Relaxed crystal structures

GaSI (Pca21), relaxed in HSE06+D3:
{"group": "Pca2_1", "cell": {"a": 6.366, "b": 9.108, "c": 6.024}, "sites": [["Ga", "4a", 0.087, 0.1125, 0], ["S", "4a", 0.0673, 0.1014, 0.3835], ["I", "4a", 0.0358, 0.6446, 0.372]]}

GaSeI (Pmn21), relaxed in HSE06+D3:
{"group": "Pmn2_1", "cell": {"a": 3.886, "b": 8.278, "c": 5.493}, "sites": [["Ga", "2a", 0, 0.1151, 0], ["Se", "2a", 0, 0.8654, 0.2285], ["I", "2a", 0, 0.3669, 0.2477]]}

GaSeBr (P3m1), relaxed in HSE06+D3:
{"group": "P3m1", "cell": {"a": 3.792, "c": 6.429}, "sites": [["Ga", "1a", 0, 0, 0], ["Se", "1b", "1/3", "2/3", 0.8307], ["Br", "1a", 0, 0, 0.3521]]}

GaSeBr (P63mc), relaxed in HSE06+D3:
{"group": "P6_3mc", "cell": {"a": 3.795, "c": 12.754}, "sites": [["Ga", "2b", "1/3", "2/3", 0.085], ["Se", "2a", 0, 0, 0], ["Br", "2b", "1/3", "2/3", 0.2626]]}

GaSeBr (Pmn21), relaxed in HSE06+D3:
{"group": "Pmn2_1", "cell": {"a": 3.808, "b": 7.718, "c": 5.448}, "sites": [["Ga", "2a", 0, 0.1225, 0], ["Se", "2a", 0, 0.852, 0.2234], ["Br", "2a", 0, 0.3657, 0.2401]]}

GaSeBr (Pca21), relaxed in HSE06+D3:
{"group": "Pca2_1", "cell": {"a": 6.589, "b": 7.782, "c": 6.283}, "sites": [["Ga", "4a", 0.0843, 0.1219, 0], ["Se", "4a", 0.0647, 0.1469, 0.3869], ["Br", "4a", 0.0729, 0.6368, 0.3719]]}
